Relaxed crystal structures

GdTiO3Cl (C2/m), relaxed in r2SCAN:
{"group": "C2/m", "cell": {"a": 9.748, "b": 3.917, "c": 10.017, "beta": 106.74}, "sites": [["Gd", "4i", 0.2207, 0, 0.2048], ["Ti", "4i", 0.38, 0, 0.5671], ["O", "4i", 0.1678, 0, 0.4377], ["O", "4i", 0.35, 0, 0.7428], ["O", "4i", 0.4227, 0, 0.3781], ["Cl", "4i", 0.1122, 0, 0.9032]]}

GdOF (Pnma), relaxed in r2SCAN:
{"group": "Pnma", "cell": {"a": 6.143, "b": 3.72, "c": 6.767}, "sites": [["Gd", "4c", 0.2214, 0.25, 0.1005], ["O", "4c", 0.8509, 0.25, 0.0807], ["F", "4c", 0.477, 0.25, 0.8385]]}

GdOF (R-3m), relaxed in HSE06:
{"group": "R-3m", "cell": {"a": 3.865, "c": 19.318}, "sites": [["Gd", "6c", 0, 0, 0.2411], ["O", "6c", 0, 0, 0.1221], ["F", "6c", 0, 0, 0.3701]]}

GdOF (Pnma), relaxed in HSE06:
{"group": "Pnma", "cell": {"a": 6.196, "b": 3.742, "c": 6.733}, "sites": [["Gd", "4c", 0.2191, 0.25, 0.0993], ["O", "4c", 0.8519, 0.25, 0.0811], ["F", "4c", 0.4737, 0.25, 0.8395]]}

Gd4PdO7 (C2/m), relaxed in r2SCAN:
{"group": "C2/m", "cell": {"a": 12.75, "b": 3.947, "c": 9.056, "beta": 133.59}, "sites": [["Gd", "4i", 0.249, 0, 0.1596], ["Gd", "4i", 0.0869, 0, 0.3958], ["Pd", "2b", 0, 0.5, 0], ["O", "2a", 0, 0, 0], ["O", "4i", 0.5915, 0, 0.8867], ["O", "4i", 0.8662, 0, 0.3054], ["O", "4i", 0.2968, 0, 0.446]]}

GdOF (P-62m), relaxed in r2SCAN:
{"group": "P-62m", "cell": {"a": 6.019, "c": 3.635}, "sites": [["Gd", "1b", 0, 0, 0.5], ["Gd", "2c", "1/3", "2/3", 0], ["O", "3f", 0.271, 0, 0], ["F", "3g", 0.5921, 0, 0.5]]}

CaF2 (P-62m), no spin, relaxed in r2SCAN:
{"group": "P-62m", "cell": {"a": 6.008, "c": 3.489}, "sites": [["Ca", "1b", 0, 0, 0.5], ["Ca", "2c", "1/3", "2/3", 0], ["F", "3f", 0.2578, 0, 0], ["F", "3g", 0.5893, 0, 0.5]]}

CaF2 (Pnma), no spin, relaxed in r2SCAN:
{"group": "Pnma", "cell": {"a": 5.928, "b": 3.564, "c": 6.971}, "sites": [["Ca", "4c", 0.2492, 0.25, 0.111], ["F", "4c", 0.8573, 0.25, 0.0739], ["F", "4c", 0.4789, 0.25, 0.8355]]}

Gd2NF3 (Pmc21), relaxed in r2SCAN:
{"group": "Pmc2_1", "cell": {"a": 3.728, "b": 7.144, "c": 6.124}, "sites": [["Gd", "2a", 0, 0.8571, 0.225], ["Gd", "2b", 0.5, 0.6714, 0.7566], ["N", "2a", 0, 0.8414, 0.8476], ["F", "2b", 0.5, 0.6537, 0.1383], ["F", "2a", 0, 0.5806, 0.4535], ["F", "2b", 0.5, 0.872, 0.4633]]}
